Relaxed structures: Pd6BiO8

One point defect at a time was put into Pd6BiO8: O vacancy; Pd vacancy; Bi-on-Pd antisite. The perfect cell has 30 atoms. Its lattice was held, and the atoms relaxed.

Pd6BiO8 (Fm-3m), relaxed in r2SCAN:
{"group": "Fm-3m", "cell": {"a": 9.642}, "sites": [["Bi", "4a", 0, 0, 0], ["O", "32f", 0.1429, 0.1429, 0.1429], ["Pd", "24d", 0, 0.25, 0.25]]}

Pd6BiO8 (Fm-3m), relaxed in PBEsol:
{"group": "Fm-3m", "cell": {"a": 9.595}, "sites": [["Bi", "4a", 0, 0, 0], ["O", "32f", 0.1432, 0.1432, 0.1432], ["Pd", "24d", 0, 0.25, 0.25]]}

A neutral O vacancy in Pd6BiO8 (Fm-3m), 30-atom cell, relaxed in r2SCAN:
29
Lattice="-4.8211 0 4.8211 -4.8211 0 -4.8211 0 -9.6421 0" pbc="T T T"
O -6.158 -8.28 -3.452
O -3.475 -1.338 -3.475
Pd -2.513 -9.461 -2.513
Pd -4.673 -7.308 -2.476
Pd -7.211 -9.63 -2.39
Pd -7.223 -4.841 -2.402
Pd -2.403 -4.819 -2.403
Pd -4.819 -2.401 -2.408
O -1.408 -8.218 -1.408
O -6.185 -6.228 -1.364
O -3.41 -6.209 -1.38
O -6.19 -3.456 -1.369
O -3.452 -3.448 -1.377
O -1.381 -1.337 -1.381
O -8.273 -8.28 -1.337
Pd -2.384 -7.214 0.01
Bi -4.853 -4.865 -0.032
Pd -7.229 -2.401 0.002
Pd -2.416 -2.416 -0.003
Bi -0.026 -0.015 -0.026
Pd -7.297 -7.308 0.148
O -6.201 -6.209 1.411
O -3.437 -6.201 1.384
O -3.448 -3.464 1.374
O -6.198 -3.448 1.369
O -1.389 -1.384 1.379
Pd -4.811 -7.214 2.437
Pd -4.824 -2.416 2.405
O -3.442 -1.384 3.432

A neutral O vacancy in Pd6BiO8 (Fm-3m), 30-atom cell, relaxed in PBEsol:
29
Lattice="-4.7974 0 4.7974 -4.7974 0 -4.7974 0 -9.5949 0" pbc="T T T"
Bi -4.793 -9.582 -4.793
O -6.141 -8.236 -3.437
O -3.449 -1.342 -3.449
Pd -2.494 -9.425 -2.494
Pd -4.656 -7.272 -2.474
Pd -7.176 -9.583 -2.379
Pd -7.19 -4.819 -2.392
Pd -2.393 -4.797 -2.393
Pd -4.792 -2.391 -2.393
O -1.404 -8.182 -1.404
O -6.163 -6.211 -1.366
O -3.397 -6.186 -1.387
O -6.164 -3.436 -1.367
O -3.428 -3.426 -1.37
O -1.373 -1.327 -1.373
O -8.235 -8.236 -1.344
Pd -2.379 -7.18 0.003
Bi -4.828 -4.84 -0.03
Pd -7.191 -2.391 0.005
Pd -2.398 -2.399 -0.002
Pd -7.272 -7.272 0.142
O -6.185 -6.186 1.401
O -3.422 -6.174 1.376
O -6.167 -3.426 1.37
O -3.425 -3.44 1.372
O -1.378 -1.377 1.377
Pd -4.795 -7.18 2.419
Pd -4.799 -2.399 2.399
O -3.421 -1.377 3.419

A neutral Pd vacancy in Pd6BiO8 (Fm-3m), 30-atom cell, relaxed in r2SCAN:
{"group": "C2/m", "cell": {"a": 9.642, "b": 9.642, "c": 9.642, "beta": 90.0}, "sites": [["Bi", "4i", 0.2394, 0, 0.2613], ["O", "8j", 0.1066, 0.3585, 0.6079], ["O", "8j", 0.1077, 0.1419, 0.1064], ["O", "8j", 0.1109, 0.3599, 0.8916], ["O", "8j", 0.115, 0.15, 0.3828], ["Pd", "2a", 0, 0, 0], ["Pd", "2b", 0, 0.5, 0], ["Pd", "2d", 0, 0.5, 0.5], ["Pd", "4e", 0.25, 0.25, 0], ["Pd", "4f", 0.25, 0.25, 0.5], ["Pd", "8j", 0.0034, 0.2537, 0.2475]]}

A neutral Pd vacancy in Pd6BiO8 (Fm-3m), 30-atom cell, relaxed in PBEsol:
{"group": "C2/m", "cell": {"a": 9.595, "b": 9.595, "c": 9.595, "beta": 90.0}, "sites": [["Bi", "4i", 0.2394, 0, 0.261], ["O", "8j", 0.1063, 0.3579, 0.6074], ["O", "8j", 0.1072, 0.1426, 0.1059], ["O", "8j", 0.1105, 0.3597, 0.8921], ["O", "8j", 0.1138, 0.151, 0.3839], ["Pd", "2a", 0, 0, 0], ["Pd", "2b", 0, 0.5, 0], ["Pd", "2d", 0, 0.5, 0.5], ["Pd", "4e", 0.25, 0.25, 0], ["Pd", "4f", 0.25, 0.25, 0.5], ["Pd", "8j", 0.0035, 0.2543, 0.2474]]}

A neutral Bi-on-Pd antisite in Pd6BiO8 (Fm-3m), 30-atom cell, relaxed in r2SCAN:
30
Lattice="-4.8211 0 4.8211 -4.8211 0 -4.8211 0 -9.6421 0" pbc="T T T"
Bi -4.827 -0.077 -4.802
O -3.44 -8.29 -3.436
O -6.207 -1.407 -3.411
O -3.448 -1.407 -3.411
Bi -4.827 -6.598 -3.064
Pd -7.272 -4.812 -2.367
Pd -2.383 -4.812 -2.367
Pd -4.827 -2.434 -2.383
Pd -7.239 -0.029 -2.388
Pd -2.416 -0.029 -2.388
O -8.263 -8.296 -1.365
O -1.392 -8.296 -1.365
O -6.202 -6.212 -1.376
O -3.453 -6.212 -1.376
O -6.216 -3.451 -1.352
O -3.439 -3.451 -1.352
O -8.262 -1.405 -1.357
O -1.393 -1.405 -1.357
Pd -7.203 -7.285 -0.008
Pd -2.452 -7.285 -0.008
Pd -7.238 -2.426 0.027
Pd -2.417 -2.426 0.027
Bi -4.827 -4.825 0.063
O -1.394 -8.29 1.385
O -6.203 -6.227 1.402
O -3.452 -6.227 1.402
O -6.202 -3.44 1.407
O -3.453 -3.44 1.407
Pd -4.827 -7.261 2.435
Pd -4.827 -2.419 2.437

A neutral Bi-on-Pd antisite in Pd6BiO8 (Fm-3m), 30-atom cell, relaxed in PBEsol:
30
Lattice="-4.7974 0 4.7974 -4.7974 0 -4.7974 0 -9.5949 0" pbc="T T T"
Bi -4.804 -0.071 -4.773
O -6.181 -1.406 -3.391
O -3.426 -1.406 -3.391
Bi -4.804 -6.54 -3.072
Pd -7.232 -4.786 -2.359
Pd -2.376 -4.786 -2.359
Pd -4.804 -2.423 -2.373
Pd -7.208 -0.034 -2.379
Pd -2.399 -0.034 -2.378
O -8.223 -8.257 -1.36
O -1.385 -8.257 -1.36
O -6.183 -6.173 -1.358
O -3.425 -6.173 -1.358
O -8.221 -1.405 -1.353
O -1.387 -1.405 -1.353
O -6.185 -3.429 -1.348
O -3.422 -3.429 -1.348
Pd -7.177 -7.244 -0.004
Pd -2.431 -7.244 -0.004
Pd -7.203 -2.414 0.026
Pd -2.405 -2.414 0.026
Bi -4.804 -4.806 0.057
O -8.212 -8.262 1.378
O -1.396 -8.262 1.378
O -6.176 -6.199 1.4
O -3.432 -6.199 1.4
O -6.175 -3.419 1.399
O -3.432 -3.419 1.399
Pd -4.804 -7.225 2.426
Pd -4.804 -2.41 2.425
